Relaxed crystal structures

CsRb2K2F5 (Immm), relaxed in r2SCAN+rVV10:
{"group": "Immm", "cell": {"a": 3.919, "b": 5.575, "c": 19.59}, "sites": [["Cs", "2a", 0, 0, 0], ["Rb", "4i", 0, 0, 0.2056], ["K", "4i", 0, 0, 0.4004], ["F", "2d", 0.5, 0, 0.5], ["F", "4j", 0.5, 0, 0.11], ["F", "4j", 0.5, 0, 0.31]]}

CsF3 (R-3m), relaxed in r2SCAN+rVV10:
{"group": "R-3m", "cell": {"a": 5.269, "c": 9.232}, "sites": [["Cs", "3a", 0, 0, 0], ["F", "3b", 0, 0, 0.5], ["F", "6c", 0, 0, 0.314]]}

KF3 (R-3m), relaxed in r2SCAN+rVV10:
{"group": "R-3m", "cell": {"a": 4.744, "c": 8.654}, "sites": [["K", "3a", 0, 0, 0], ["F", "3b", 0, 0, 0.5], ["F", "6c", 0, 0, 0.3021]]}

KF2 (C2/m), relaxed in r2SCAN+rVV10:
{"group": "C2/m", "cell": {"a": 6.565, "b": 4.383, "c": 6.579, "beta": 98.91}, "sites": [["K", "4i", 0.6366, 0, 0.2865], ["F", "2a", 0, 0, 0], ["F", "4i", 0.2502, 0, 0.1232], ["F", "2c", 0, 0, 0.5]]}

K3F7 (C2/m), relaxed in r2SCAN+rVV10:
{"group": "C2/m", "cell": {"a": 6.503, "b": 4.527, "c": 10.178, "beta": 92.2}, "sites": [["K", "2a", 0, 0, 0], ["K", "4i", 0.8204, 0, 0.3636], ["F", "4i", 0.4124, 0, 0.1851], ["F", "4i", 0.6435, 0, 0.1089], ["F", "4i", 0.1821, 0, 0.2611], ["F", "2d", 0, 0.5, 0.5]]}

KF3 (I4/mcm), relaxed in r2SCAN+rVV10:
{"group": "I4/mcm", "cell": {"a": 5.982, "c": 6.775}, "sites": [["K", "4a", 0, 0, 0.25], ["F", "4d", 0, 0.5, 0], ["F", "8h", 0.2018, 0.7018, 0]]}

RbK2F7 (C2/m), relaxed in r2SCAN+rVV10:
{"group": "C2/m", "cell": {"a": 6.592, "b": 4.636, "c": 10.283, "beta": 91.94}, "sites": [["Rb", "2a", 0, 0, 0], ["K", "4i", 0.8171, 0, 0.3673], ["F", "4i", 0.4069, 0, 0.1959], ["F", "4i", 0.6378, 0, 0.1212], ["F", "4i", 0.1808, 0, 0.2715], ["F", "2d", 0, 0.5, 0.5]]}

KF5 (Imm2), relaxed in r2SCAN+rVV10:
{"group": "Imm2", "cell": {"a": 3.854, "b": 12.167, "c": 3.823}, "sites": [["K", "2b", 0.5, 0, 0.607], ["F", "2a", 0, 0, 0.1023], ["F", "4d", 0, 0.1561, 0.3068], ["F", "4d", 0, 0.2724, 0.4109]]}
